Relaxed point defects in CsZn4Ga3Al2Se9Te3 (P1)

Each is one defect in a periodic cell, named by the atoms that it adds and removes. Nearby atoms may have rearranged, and its site needn't be the most stable one. Unless it was free, the lattice is the bulk crystal's, which may come from another functional.

Zn in place of one Te atom (Al6Cs3Ga9Se27Te8Zn13, charge +1, atomic moments summing to 0.5 μB), loosely relaxed in r2SCAN+rVV10:
66
Lattice="-6.2228 3.6155 -7.6853 -5.4172 4.8501 7.6884 8.8761 12.0902 -7.6797" pbc="T T T"
Ga 1.659 12.593 -12.009
Zn 0.016 17.604 -10.263
Se 2.54 13.811 -10.075
Se -0.888 15.435 -9.493
Al 4.318 12.446 -9.232
Se -1.635 8.807 -9.079
Se 3.497 10.413 -8.32
Ga -2.749 15.925 -8.062
Cs 0.087 12.09 -7.842
Zn -3.316 9.621 -7.681
Te -3.457 13.56 -7.107
Te 5.426 13.573 -7.104
Te 1.645 15.319 -6.669
Te 0.956 8.814 -6.018
Te -1.772 17.264 -6.001
Zn -4.043 7.743 -5.594
Se 6.259 10.395 -5.351
Ga -5.394 14.092 -5.357
Ga -2.766 5.705 -5.343
Se -2.886 9.947 -5.297
Ga 3.503 14.099 -5.346
Se -3.619 3.53 -4.857
Se -6.364 11.939 -4.908
Se 2.573 11.95 -4.857
Al 2.695 7.229 -4.734
Al -6.313 7.26 -4.695
Al -0.061 15.682 -4.731
Se -7.136 5.098 -4.279
Se 1.765 5.105 -4.264
Se -0.97 13.535 -4.272
Ga -0.943 8.832 -4.246
Zn 4.388 10.756 -3.786
Zn -4.731 10.744 -3.637
Se -4.564 15.324 -3.463
Se 4.313 15.327 -3.428
Se -1.806 6.8 -3.319
Zn -8.069 12.32 -3.191
Zn -5.304 3.919 -3.126
Zn 0.902 12.416 -3.137
Se 3.55 8.528 -2.92
Se 0.833 16.992 -2.932
Se -5.453 8.52 -2.807
Zn -2.652 13.985 -2.576
Zn 0.086 5.417 -2.548
Se -0.175 10.212 -2.395
Se -9.129 10.209 -2.339
Se -3.568 11.802 -1.806
Se -0.854 3.314 -1.72
Al 1.612 8.872 -1.548
Al -7.39 8.833 -1.447
Se -4.458 5.252 -1.268
Se 1.766 13.705 -1.267
Se -8.163 6.773 -0.605
Se 0.781 6.814 -0.631
Ga -2.783 3.827 -0.371
Ga -5.423 12.241 -0.343
Cs -2.747 8.434 -0.084
Cs -11.58 8.489 -0.043
Zn -6.227 5.586 0.406
Zn -0.01 14.048 0.386
Te -6.227 9.973 0.635
Te -1.038 11.688 1.003
Te -1.773 5.19 1.681
Se -5.367 6.792 2.357
Ga -3.77 5.344 3.389
Zn -7.231 7.148 3.934

Zn in place of one Te atom (Al6Cs3Ga9Se27Te8Zn13, charge +3, atomic moments summing to 0.4 μB), loosely relaxed in r2SCAN+rVV10:
66
Lattice="-6.2228 3.6155 -7.6853 -5.4172 4.8501 7.6884 8.8761 12.0902 -7.6797" pbc="T T T"
Ga 1.594 12.667 -11.923
Zn -0.03 17.638 -10.321
Se 2.525 13.826 -9.996
Se -0.843 15.51 -9.484
Al 4.33 12.478 -9.163
Se -1.752 8.818 -9.03
Se 3.509 10.462 -8.268
Ga -2.8 15.946 -8.197
Cs 0.03 12.013 -7.76
Zn -3.456 9.246 -7.324
Te -3.4 13.642 -7.136
Te 5.451 13.65 -7.067
Te -4.447 6.808 -6.688
Te 1.664 15.368 -6.657
Te 0.891 8.644 -6.11
Te -1.794 17.184 -5.97
Se -2.592 10.446 -5.404
Se 6.304 10.481 -5.352
Ga -5.35 14.162 -5.392
Ga 3.512 14.121 -5.315
Ga -2.91 5.892 -4.929
Se -6.28 12.012 -4.92
Al 2.722 7.257 -4.777
Se 2.589 11.974 -4.844
Al -6.204 7.297 -4.718
Al 0.013 15.663 -4.668
Se -3.44 3.593 -4.509
Se 1.753 5.137 -4.351
Ga -0.971 9.074 -4.341
Se -7.102 5.164 -4.223
Se -0.949 13.571 -4.231
Zn -4.46 10.836 -3.863
Zn 4.41 10.777 -3.787
Se -4.542 15.365 -3.451
Se 4.348 15.417 -3.423
Se -1.703 6.975 -3.299
Zn -8.022 12.45 -3.272
Zn 0.908 12.412 -3.119
Se 3.608 8.545 -2.964
Se -5.219 8.6 -2.953
Zn -5.47 3.939 -2.909
Se 0.832 17.042 -2.903
Zn 0.236 5.519 -2.524
Zn -2.629 14.045 -2.528
Se -0.1 10.227 -2.39
Se -9.007 10.282 -2.385
Se -3.534 11.809 -1.835
Se -0.721 3.403 -1.675
Al 1.692 8.867 -1.558
Al -7.072 9.184 -1.585
Se -4.341 5.297 -1.256
Se 1.772 13.802 -1.304
Se -7.799 6.991 -0.714
Se 0.864 6.851 -0.605
Ga -5.487 12.217 -0.55
Ga -2.666 3.863 -0.337
Cs 3.321 16.968 -0.209
Cs -2.735 8.56 -0.059
Zn 0.014 14.098 0.401
Zn -6.014 5.543 0.492
Te -0.984 11.754 0.977
Zn -9.024 7.043 1.284
Te -1.661 5.257 1.675
Se -5.251 6.865 2.368
Ga -3.629 5.387 3.374
Zn -6.957 7.073 4.085

Zn in place of one Te atom (Al6Cs3Ga9Se27Te8Zn13, charge -1, atomic moments summing to 0.5 μB), relaxed in r2SCAN+rVV10:
66
Lattice="-6.2228 3.6155 -7.6853 -5.4172 4.8501 7.6884 8.8761 12.0902 -7.6797" pbc="T T T"
Ga 1.655 12.581 -11.982
Zn 0.01 17.673 -10.239
Se 2.485 13.765 -10.005
Se -0.905 15.49 -9.482
Al 4.307 12.437 -9.196
Se -1.692 8.821 -8.968
Se 3.491 10.408 -8.288
Ga -2.77 15.934 -8.041
Cs 0.004 11.977 -7.744
Zn -3.453 9.126 -7.283
Te -3.449 13.594 -7.081
Te 5.437 13.595 -7.097
Te 1.634 15.338 -6.665
Te -4.437 6.793 -6.593
Te 0.894 8.696 -6.016
Te -1.769 17.283 -5.989
Se -2.597 10.367 -5.338
Se 6.261 10.398 -5.321
Ga -5.405 14.08 -5.337
Ga 3.501 14.118 -5.339
Ga -2.449 5.513 -5.198
Al -6.198 7.21 -4.754
Se -6.343 11.948 -4.845
Se 2.574 11.963 -4.842
Se -3.7 3.476 -4.717
Al 2.651 7.245 -4.714
Al -0.047 15.708 -4.707
Se 1.717 5.123 -4.251
Ga -1.034 8.901 -4.256
Se -7.166 5.111 -4.227
Se -0.929 13.573 -4.234
Zn -4.496 10.735 -3.809
Zn 4.374 10.748 -3.755
Se 4.321 15.4 -3.464
Se -4.567 15.321 -3.441
Se -1.912 6.907 -3.229
Zn -8.056 12.416 -3.126
Zn 0.901 12.377 -3.095
Zn -5.373 3.898 -3.045
Se -5.315 8.518 -2.962
Se 3.583 8.521 -2.909
Se 0.834 16.985 -2.888
Zn -2.651 13.979 -2.559
Zn 0.042 5.561 -2.512
Se -9.036 10.196 -2.413
Se -0.111 10.182 -2.357
Se -0.85 3.361 -1.773
Se -3.532 11.816 -1.847
Al 1.656 8.817 -1.503
Al -7.185 8.903 -1.519
Se -4.468 5.246 -1.23
Se 1.761 13.729 -1.25
Se 0.87 6.795 -0.569
Se -8.1 6.868 -0.632
Ga -2.738 3.852 -0.379
Ga -5.496 12.042 -0.448
Cs -11.536 8.479 -0.085
Cs -2.828 8.512 -0.053
Zn -6.242 5.624 0.417
Zn -0.017 14.046 0.416
Zn -6.521 10.111 0.588
Te -1.044 11.702 1.042
Te -1.724 5.186 1.66
Se -5.386 6.878 2.331
Ga -3.726 5.42 3.325
Zn -7.266 7.152 3.948

Zn in place of one Te atom (Al6Cs3Ga9Se27Te8Zn13, charge -3, atomic moments summing to 0.5 μB), relaxed in r2SCAN+rVV10:
66
Lattice="-6.2228 3.6155 -7.6853 -5.4172 4.8501 7.6884 8.8761 12.0902 -7.6797" pbc="T T T"
Ga 1.696 12.701 -11.9
Se 0.874 10.728 -10.961
Zn 0.019 17.579 -10.19
Se 2.641 13.953 -10.011
Se -0.883 15.412 -9.443
Se -1.817 8.726 -9.11
Al 4.397 12.586 -9.117
Se 3.6 10.513 -8.251
Ga -2.789 15.86 -8.032
Cs -0.025 12.106 -7.755
Zn -3.538 9.147 -7.387
Te -3.537 13.572 -7.124
Te 5.53 13.856 -7.091
Te -4.687 6.921 -6.563
Te 1.685 15.351 -6.603
Te 0.947 8.797 -6.1
Te -1.783 17.273 -5.984
Ga -2.746 5.709 -5.353
Se -2.72 10.371 -5.399
Se 6.306 10.475 -5.333
Ga 3.597 14.124 -5.318
Se -3.6 3.534 -4.862
Ga -5.526 13.701 -4.923
Al 2.728 7.216 -4.839
Se 2.601 11.986 -4.837
Al -0.038 15.751 -4.688
Al -6.43 7.352 -4.566
Ga -1.039 8.995 -4.389
Se 1.84 5.085 -4.316
Se -7.123 5.115 -4.173
Se -0.963 13.633 -4.186
Zn -4.741 10.661 -3.898
Zn 4.415 10.764 -3.775
Se -1.805 6.899 -3.471
Se 4.314 15.282 -3.34
Zn -8.072 12.076 -3.248
Zn -5.21 4.018 -3.068
Zn 0.907 12.436 -3.112
Se 3.559 8.527 -3.011
Se 0.851 17.071 -2.905
Se -5.325 8.497 -2.755
Zn 0.125 5.479 -2.655
Se -0.134 10.206 -2.454
Zn -2.707 14.158 -2.523
Se -9.161 10.106 -2.174
Se -3.689 11.889 -1.993
Se -0.853 3.412 -1.855
Al 1.668 8.862 -1.574
Al -7.304 8.823 -1.434
Se -4.386 5.349 -1.262
Se 1.773 13.718 -1.23
Se 0.825 6.811 -0.73
Se -8.088 6.77 -0.552
Ga -5.487 12.283 -0.46
Ga -2.44 4.334 -0.191
Cs -2.703 8.458 -0.15
Cs 3.448 16.934 -0.054
Zn -6.106 5.619 0.434
Zn 0.006 14.01 0.472
Te -6.177 10.001 0.644
Te -0.972 11.651 1.007
Zn -1.6 5.337 1.825
Se -5.217 6.708 2.409
Se -0.578 7.51 2.536
Ga -3.428 5.183 3.401
Zn -7.144 7.18 3.851

Zn in place of one Cs atom (Al6Cs2Ga9Se27Te9Zn13, charge +1), loosely relaxed in r2SCAN+rVV10:
66
Lattice="-6.2228 3.6155 -7.6853 -5.4172 4.8501 7.6884 8.8761 12.0902 -7.6797" pbc="T T T"
Ga 1.626 12.582 -11.994
Zn 0.005 17.601 -10.214
Se 2.52 13.809 -10.052
Se -0.906 15.464 -9.445
Al 4.316 12.47 -9.184
Se -1.725 8.883 -8.914
Se 3.486 10.464 -8.258
Ga -0.027 7.487 -8.029
Ga -2.79 15.958 -8.035
Cs 0.005 12.059 -7.767
Zn -3.505 9.249 -7.28
Te -3.463 13.623 -7.067
Te 5.431 13.621 -7.056
Te -4.506 6.864 -6.677
Te 1.63 15.343 -6.628
Te 0.958 8.816 -5.951
Te -1.779 17.291 -5.97
Ga -2.62 5.59 -5.444
Se -2.632 10.447 -5.33
Se 6.235 10.406 -5.316
Ga -5.422 14.143 -5.343
Ga 3.487 14.116 -5.298
Se -3.585 3.498 -4.825
Al -6.309 7.253 -4.835
Se -6.321 11.983 -4.822
Se 2.56 11.978 -4.808
Al 2.687 7.23 -4.68
Al -0.081 15.71 -4.682
Ga -0.994 9.12 -4.261
Se -7.156 5.139 -4.237
Se 1.776 5.102 -4.187
Se -0.964 13.583 -4.196
Zn -4.423 10.997 -3.761
Zn 4.368 10.76 -3.739
Se -1.712 6.849 -3.499
Se -4.598 15.347 -3.414
Se 4.345 15.357 -3.411
Zn -5.36 3.836 -3.198
Zn -7.986 12.42 -3.096
Zn 0.886 12.412 -3.067
Se -5.399 8.624 -3.008
Se 3.554 8.543 -2.879
Se 0.832 17.008 -2.883
Zn -2.668 14.039 -2.518
Zn 0.231 5.467 -2.388
Zn -3.802 6.958 -2.364
Se -9.008 10.2 -2.349
Se -0.172 10.235 -2.295
Se -0.847 3.359 -1.764
Se -3.538 11.867 -1.717
Al 1.627 8.871 -1.484
Al -7.286 8.839 -1.426
Se -4.561 5.081 -1.161
Se 1.733 13.751 -1.221
Se -8.119 6.811 -0.589
Se 0.794 6.862 -0.522
Ga -2.646 3.827 -0.293
Cs 3.476 16.899 -0.08
Zn -0.063 14.008 0.451
Zn -6.326 5.655 0.607
Te -6.019 9.94 0.605
Te -1.103 11.65 1.02
Te -1.754 5.322 1.66
Se -5.304 6.845 2.424
Ga -3.707 5.362 3.415
Zn -7.213 7.108 3.951

Zn in place of one Al atom (Al5Cs3Ga9Se27Te9Zn13, charge -1), relaxed in r2SCAN+rVV10:
66
Lattice="-6.2228 3.6155 -7.6853 -5.4172 4.8501 7.6884 8.8761 12.0902 -7.6797" pbc="T T T"
Ga 1.655 12.596 -11.986
Zn 0.067 17.607 -10.263
Se 2.53 13.804 -10.049
Se -0.908 15.456 -9.455
Al 4.318 12.469 -9.191
Se -1.721 8.881 -8.942
Se 3.498 10.44 -8.283
Ga -0.051 7.449 -8.04
Ga -2.778 15.934 -8.042
Cs 0.003 12.055 -7.77
Zn -3.501 9.169 -7.26
Te -3.478 13.597 -7.079
Te 5.439 13.615 -7.086
Te -4.548 6.863 -6.685
Te 1.646 15.338 -6.65
Te 0.948 8.807 -5.981
Te -1.772 17.282 -5.992
Ga -2.714 5.674 -5.361
Se -2.654 10.413 -5.315
Se 6.244 10.393 -5.322
Ga -5.418 14.09 -5.313
Ga 3.515 14.126 -5.319
Se -3.617 3.515 -4.831
Se -6.332 11.948 -4.82
Se 2.57 11.977 -4.833
Zn -6.241 7.218 -4.703
Al 2.661 7.229 -4.706
Al -0.047 15.717 -4.703
Se -7.176 5.045 -4.264
Ga -1.051 8.971 -4.298
Se 1.774 5.099 -4.217
Se -0.952 13.587 -4.217
Zn -4.553 10.696 -3.718
Zn 4.372 10.769 -3.749
Se -1.846 6.867 -3.427
Se -4.575 15.342 -3.428
Se 4.346 15.354 -3.426
Zn -5.352 3.951 -3.135
Zn -8.019 12.381 -3.09
Zn 0.893 12.397 -3.098
Se -5.312 8.526 -2.868
Se 3.559 8.538 -2.913
Se 0.832 17.01 -2.896
Zn 0.061 5.526 -2.535
Zn -2.666 13.999 -2.532
Se -9.052 10.188 -2.377
Se -0.145 10.199 -2.368
Se -0.88 3.377 -1.774
Se -3.587 11.851 -1.775
Al -7.245 8.835 -1.545
Al 1.629 8.836 -1.513
Se -4.462 5.252 -1.272
Se 1.749 13.731 -1.244
Se -8.119 6.823 -0.624
Se 0.821 6.818 -0.6
Ga -2.748 3.895 -0.339
Cs -2.71 8.412 -0.108
Zn -6.214 5.619 0.396
Zn -0.029 14.044 0.421
Te -6.166 9.974 0.606
Te -1.056 11.691 1.038
Te -1.74 5.213 1.682
Se -5.366 6.788 2.37
Ga -3.704 5.365 3.351
Zn -7.239 7.16 3.931
Cs -5.354 4.858 7.611

Ga in place of one Se atom (Al6Cs3Ga10Se26Te9Zn12, charge +1), relaxed in r2SCAN+rVV10:
66
Lattice="-6.2228 3.6155 -7.6853 -5.4172 4.8501 7.6884 8.8761 12.0902 -7.6797" pbc="T T T"
Ga 1.703 12.561 -11.941
Se 2.599 13.73 -9.943
Zn 0.364 16.836 -9.826
Se -0.992 15.043 -9.22
Al 4.455 12.394 -9.136
Se -1.763 8.893 -8.955
Se 3.578 10.431 -8.202
Ga -0.106 7.451 -8.059
Ga -2.844 15.839 -7.907
Cs 0.008 11.948 -7.639
Zn -3.545 9.205 -7.312
Te 5.592 13.672 -7.05
Te -3.547 13.514 -7.003
Te -4.655 6.866 -6.759
Te 1.707 15.286 -6.595
Te 0.932 8.762 -5.995
Te -1.738 17.24 -5.957
Ga -2.806 5.7 -5.364
Se -2.688 10.378 -5.332
Ga -5.442 14.109 -5.26
Ga 3.599 14.075 -5.321
Se 6.356 10.458 -5.242
Al -6.391 7.586 -4.959
Se -3.767 3.52 -4.914
Se -6.376 11.977 -4.795
Se 2.655 11.958 -4.769
Al 2.644 7.202 -4.712
Al -0.033 15.656 -4.681
Se 1.741 5.064 -4.295
Ga -1.053 8.972 -4.314
Se -0.94 13.548 -4.175
Ga -7.862 5.776 -4.134
Zn 4.408 10.659 -3.724
Zn -4.534 10.815 -3.742
Se 4.804 15.285 -3.616
Se -1.907 6.872 -3.46
Se -4.556 15.344 -3.364
Zn -8.072 12.411 -3.092
Zn 0.923 12.384 -3.074
Zn -5.119 3.651 -2.952
Se -5.389 8.575 -3.01
Se 3.54 8.468 -2.901
Se 0.904 16.992 -2.924
Zn 0.04 5.54 -2.63
Zn -2.627 14.019 -2.478
Se -9.094 10.186 -2.42
Se -0.15 10.204 -2.384
Se -0.938 3.401 -1.872
Se -3.605 11.877 -1.755
Al -7.322 8.792 -1.612
Al 1.609 8.832 -1.519
Se -4.541 5.288 -1.333
Se 1.821 13.704 -1.221
Se -8.112 6.722 -0.681
Se 0.774 6.798 -0.664
Ga -2.754 3.967 -0.421
Cs -2.778 8.65 -0.243
Zn -6.237 5.579 0.437
Zn 0.079 14.077 0.49
Te -6.296 9.965 0.555
Te -1.014 11.757 1.07
Te -1.824 5.576 1.445
Se -5.438 6.845 2.33
Ga -3.721 5.47 3.255
Zn -7.332 7.16 3.865
Cs -5.297 4.728 7.389

Ga in place of one Se atom (Al6Cs3Ga10Se26Te9Zn12, charge +3), loosely relaxed in r2SCAN+rVV10:
66
Lattice="-6.2228 3.6155 -7.6853 -5.4172 4.8501 7.6884 8.8761 12.0902 -7.6797" pbc="T T T"
Ga 0.696 16.333 -12.23
Ga 1.754 12.538 -11.921
Zn -0.21 17.615 -10.076
Se 2.589 13.783 -9.964
Se -0.938 15.405 -9.431
Al 4.406 12.377 -9.164
Se -1.72 8.882 -8.953
Se 3.5 10.446 -8.212
Ga -0.048 7.473 -8.025
Ga -2.844 15.905 -7.989
Cs -0.032 11.998 -7.721
Zn -3.497 9.229 -7.344
Te -3.471 13.568 -7.053
Te 5.484 13.645 -7.012
Te -4.592 6.807 -6.711
Te 1.597 15.291 -6.693
Te 0.942 8.798 -5.965
Te -1.761 17.284 -5.993
Ga -2.68 5.673 -5.31
Se -2.695 10.363 -5.323
Ga -5.37 14.127 -5.289
Ga 3.415 14.087 -5.338
Se 6.245 10.352 -5.229
Al -5.912 8.087 -4.994
Se -3.668 3.496 -4.932
Se 2.545 11.939 -4.832
Se -6.305 11.983 -4.804
Al 2.667 7.24 -4.7
Al -0.068 15.672 -4.708
Se 1.776 5.096 -4.271
Ga -1.043 8.975 -4.289
Se -0.985 13.565 -4.207
Zn 4.23 10.689 -3.667
Zn -4.465 10.881 -3.686
Se 4.323 15.353 -3.486
Se -1.864 6.866 -3.408
Se -4.564 15.354 -3.362
Zn -8.017 12.446 -3.121
Zn 0.847 12.377 -3.094
Zn -4.9 3.579 -2.919
Se 0.863 16.992 -2.927
Se 3.549 8.482 -2.848
Se -5.284 8.572 -2.835
Zn 0.09 5.533 -2.584
Zn -2.648 14.01 -2.493
Se -9.066 10.223 -2.38
Se -0.172 10.202 -2.351
Se -0.852 3.351 -1.841
Se -3.541 11.866 -1.698
Al 1.594 8.839 -1.49
Al -7.303 8.871 -1.532
Se -4.429 5.228 -1.28
Se 1.792 13.748 -1.291
Se -8.029 6.771 -0.686
Se 0.782 6.793 -0.608
Ga -2.65 3.887 -0.393
Cs -2.663 8.595 -0.108
Zn 0.003 14.053 0.306
Zn -6.184 5.508 0.431
Te -6.195 9.976 0.604
Te -0.981 11.766 1.088
Te -1.833 5.379 1.619
Se -5.366 6.797 2.325
Ga -3.758 5.408 3.406
Zn -7.253 7.129 3.872
Cs -5.329 4.776 7.414

Ga in place of one Se atom (Al6Cs3Ga10Se26Te9Zn12, charge -1), loosely relaxed in r2SCAN+rVV10:
66
Lattice="-6.2228 3.6155 -7.6853 -5.4172 4.8501 7.6884 8.8761 12.0902 -7.6797" pbc="T T T"
Ga 1.523 12.729 -11.767
Zn 0.017 17.657 -10.223
Ga 2.794 13.987 -10.12
Se -0.871 15.455 -9.507
Al 4.265 12.388 -9.028
Se -1.74 8.871 -8.949
Se 3.492 10.288 -8.251
Ga -0.035 7.468 -8.067
Ga -2.725 15.93 -8.013
Cs 0.045 12.01 -7.838
Cs -2.725 20.502 -7.709
Zn -3.512 9.201 -7.287
Te -3.454 13.566 -7.113
Te 5.515 13.613 -6.985
Te -4.561 6.879 -6.66
Te 1.656 15.334 -6.695
Te 0.961 8.795 -5.994
Te -1.845 17.259 -5.912
Se 6.171 10.378 -5.42
Ga -2.69 5.659 -5.332
Se -2.646 10.396 -5.331
Ga -5.393 14.046 -5.33
Ga 3.521 14.135 -5.332
Se 2.55 11.999 -4.861
Se -3.664 3.581 -4.757
Se -6.35 11.908 -4.842
Al 2.689 7.217 -4.72
Al -6.274 7.333 -4.736
Al -0.074 15.734 -4.708
Ga -1.023 8.971 -4.307
Se 1.77 5.097 -4.219
Se -7.155 5.234 -4.23
Se -0.943 13.579 -4.247
Zn -4.53 10.744 -3.755
Zn 4.373 10.787 -3.822
Se -4.608 15.284 -3.467
Se -1.84 6.882 -3.429
Se 4.298 15.373 -3.402
Zn -8.017 12.378 -3.106
Zn 0.895 12.413 -3.115
Zn -5.378 4.094 -2.979
Se -5.358 8.547 -2.895
Se 3.573 8.548 -2.94
Se 0.797 16.982 -2.858
Zn -2.68 14.012 -2.584
Zn 0.049 5.501 -2.538
Se -0.135 10.201 -2.383
Se -9.082 10.208 -2.341
Se -3.582 11.831 -1.797
Se -0.919 3.379 -1.748
Al -7.299 8.843 -1.509
Al 1.646 8.837 -1.542
Se 1.781 13.692 -1.253
Se -4.382 5.446 -1.191
Se -8.128 6.835 -0.575
Se 0.812 6.82 -0.621
Ga -2.818 3.867 -0.347
Cs -2.685 8.482 -0.115
Zn -6.198 5.627 0.43
Zn -0.019 13.948 0.389
Te -6.166 9.993 0.591
Te -1.044 11.621 1.031
Te -1.796 5.251 1.689
Se -5.417 6.812 2.427
Ga -3.767 5.388 3.406
Zn -7.322 7.127 3.983

Ga in place of one Se atom (Al6Cs3Ga10Se26Te9Zn12, charge -3), loosely relaxed in r2SCAN+rVV10:
66
Lattice="-6.2228 3.6155 -7.6853 -5.4172 4.8501 7.6884 8.8761 12.0902 -7.6797" pbc="T T T"
Ga 1.766 12.877 -11.594
Zn 0.07 17.58 -10.259
Ga 2.191 14.13 -9.607
Se -0.858 15.415 -9.492
Al 4.05 12.586 -9.274
Se -1.73 8.859 -8.959
Se 3.454 10.399 -8.293
Ga -2.714 15.983 -8.054
Cs 0.004 12.037 -7.767
Cs -2.761 20.454 -7.675
Zn -3.504 9.175 -7.289
Te -3.475 13.595 -7.127
Te 5.465 13.594 -7.06
Te -4.536 6.844 -6.672
Te 1.632 15.378 -6.606
Te 0.962 8.786 -6.013
Te -1.817 17.256 -5.95
Se 6.245 10.365 -5.422
Ga 3.536 14.12 -5.37
Ga -2.685 5.575 -5.33
Se -2.648 10.383 -5.338
Ga -5.374 14.113 -5.313
Se -6.352 11.946 -4.864
Al -6.27 7.272 -4.758
Se 2.579 11.983 -4.835
Se -3.661 3.512 -4.737
Al 2.701 7.223 -4.725
Al -0.05 15.801 -4.65
Ga -1.019 8.96 -4.314
Se 1.769 5.106 -4.213
Se -7.094 5.17 -4.246
Se -0.946 13.62 -4.243
Zn 4.477 10.8 -3.859
Zn -4.548 10.759 -3.778
Se -4.572 15.341 -3.478
Se -1.841 6.871 -3.445
Se 4.344 15.332 -3.41
Zn -8.013 12.371 -3.119
Zn 0.896 12.46 -3.133
Se 3.57 8.556 -2.953
Zn -5.395 3.781 -2.931
Se -5.346 8.542 -2.942
Se 0.836 16.986 -2.788
Zn -2.686 14.062 -2.576
Zn 0.034 5.493 -2.531
Se -9.057 10.185 -2.365
Se -0.132 10.199 -2.402
Se -0.904 3.374 -1.754
Se -3.564 11.83 -1.828
Al -7.267 8.822 -1.532
Al 1.657 8.85 -1.543
Se -4.379 5.398 -1.237
Se 1.714 13.697 -1.238
Se -8.092 6.816 -0.616
Se 0.83 6.816 -0.631
Ga -5.429 12.3 -0.409
Ga -2.826 3.838 -0.35
Cs -2.671 8.464 -0.114
Zn -6.161 5.601 0.41
Zn -0.095 14.081 0.383
Te -6.131 9.978 0.564
Te -1.044 11.664 1.022
Te -1.766 5.232 1.674
Se -5.378 6.798 2.419
Ga -3.745 5.343 3.385
Zn -7.309 7.065 3.985

Ga in place of one Se atom (Al6Cs3Ga10Se26Te9Zn12, charge +2, atomic moments summing to 0.5 μB), relaxed in r2SCAN+rVV10:
66
Lattice="-6.2228 3.6155 -7.6853 -5.4172 4.8501 7.6884 8.8761 12.0902 -7.6797" pbc="T T T"
Ga 1.697 12.56 -11.939
Se 2.639 13.726 -9.938
Zn -0.083 17.296 -9.858
Se -0.977 15.206 -9.339
Al 4.455 12.329 -9.167
Se -1.764 8.88 -8.938
Se 3.57 10.409 -8.19
Ga -0.088 7.457 -8.047
Ga -2.845 15.845 -7.936
Cs -0.018 11.961 -7.691
Zn -3.538 9.201 -7.29
Te -3.502 13.514 -7.021
Te 5.551 13.697 -7.003
Te -4.614 6.811 -6.733
Te 1.635 15.29 -6.655
Te 0.938 8.776 -5.99
Te -1.756 17.246 -5.96
Ga 3.465 14.057 -5.352
Ga -2.738 5.67 -5.336
Se -2.683 10.368 -5.318
Ga -5.405 14.106 -5.268
Se 6.358 10.484 -5.231
Se -3.685 3.477 -4.926
Al -6.306 7.531 -4.926
Se 2.584 11.934 -4.794
Se -6.353 11.974 -4.797
Al 2.663 7.22 -4.713
Al -0.058 15.653 -4.691
Ga -8.072 5.674 -4.484
Se 1.759 5.08 -4.289
Ga -1.042 8.964 -4.302
Se -0.961 13.544 -4.181
Zn 4.365 10.668 -3.762
Zn -4.526 10.792 -3.741
Se 4.637 15.301 -3.614
Se -1.876 6.856 -3.437
Se -4.556 15.342 -3.356
Zn -8.049 12.431 -3.101
Zn 0.881 12.376 -3.058
Se -5.388 8.523 -2.974
Zn -4.94 3.559 -2.923
Se 3.554 8.485 -2.891
Se 0.919 16.966 -2.926
Zn 0.076 5.528 -2.603
Zn -2.64 13.994 -2.476
Se -9.096 10.209 -2.39
Se -0.155 10.191 -2.365
Se -0.892 3.375 -1.833
Se -3.603 11.845 -1.746
Al -7.309 8.846 -1.582
Al 1.615 8.826 -1.51
Se -4.501 5.271 -1.338
Se 1.811 13.711 -1.231
Se -8.075 6.777 -0.64
Se 0.786 6.789 -0.636
Ga -2.714 3.973 -0.41
Cs 3.558 16.826 -0.251
Cs -2.719 8.635 -0.196
Zn -6.204 5.531 0.421
Zn 0.093 14.079 0.493
Te -6.244 9.961 0.574
Te -0.988 11.757 1.077
Te -1.774 5.504 1.519
Se -5.404 6.82 2.315
Ga -3.698 5.498 3.299
Zn -7.267 7.138 3.89

Ga in place of one Se atom (Al6Cs3Ga10Se26Te9Zn12, charge -2, atomic moments summing to 0.4 μB), relaxed in r2SCAN+rVV10:
66
Lattice="-6.2228 3.6155 -7.6853 -5.4172 4.8501 7.6884 8.8761 12.0902 -7.6797" pbc="T T T"
Ga 1.582 12.787 -11.696
Zn 0.025 17.632 -10.242
Ga 2.555 14.025 -9.888
Se -0.868 15.444 -9.516
Al 4.214 12.45 -9.136
Se -1.737 8.873 -8.954
Se 3.502 10.32 -8.283
Ga -0.029 7.462 -8.082
Ga -2.694 15.949 -8.012
Cs 0.075 12.052 -7.854
Cs -2.735 20.47 -7.673
Zn -3.508 9.189 -7.285
Te -3.447 13.565 -7.117
Te 5.501 13.611 -7.017
Te -4.549 6.862 -6.656
Te 1.632 15.358 -6.67
Te 0.963 8.795 -6.008
Te -1.842 17.256 -5.905
Se 6.192 10.369 -5.434
Ga 3.52 14.139 -5.365
Ga -2.693 5.602 -5.322
Se -2.645 10.394 -5.334
Ga -5.381 14.058 -5.332
Se 2.563 11.997 -4.867
Se -6.353 11.915 -4.849
Se -3.686 3.549 -4.711
Al 2.695 7.221 -4.729
Al -6.28 7.318 -4.749
Al -0.052 15.766 -4.681
Ga -1.021 8.968 -4.312
Se -0.929 13.592 -4.253
Se 1.767 5.105 -4.216
Se -7.138 5.219 -4.239
Zn -4.534 10.748 -3.763
Zn 4.411 10.8 -3.846
Se -4.595 15.294 -3.48
Se -1.841 6.882 -3.438
Se 4.306 15.359 -3.413
Zn -8.017 12.38 -3.111
Zn 0.906 12.425 -3.128
Se 3.572 8.556 -2.955
Zn -5.426 4.002 -2.925
Se -5.36 8.547 -2.915
Se 0.858 16.95 -2.813
Zn -2.669 14.032 -2.599
Zn 0.035 5.501 -2.535
Se -9.075 10.203 -2.351
Se -0.128 10.199 -2.392
Se -3.574 11.837 -1.811
Se -0.918 3.381 -1.744
Al -7.293 8.836 -1.516
Al 1.657 8.845 -1.541
Se 1.777 13.677 -1.252
Se -4.387 5.443 -1.196
Se -8.127 6.831 -0.591
Se 0.824 6.82 -0.627
Ga -2.827 3.862 -0.346
Cs -2.677 8.483 -0.114
Zn -6.198 5.622 0.433
Zn -0.032 13.977 0.37
Te -6.154 9.985 0.581
Te -1.043 11.628 1.023
Te -1.794 5.257 1.686
Se -5.42 6.813 2.433
Ga -3.771 5.377 3.4
Zn -7.337 7.087 4.005
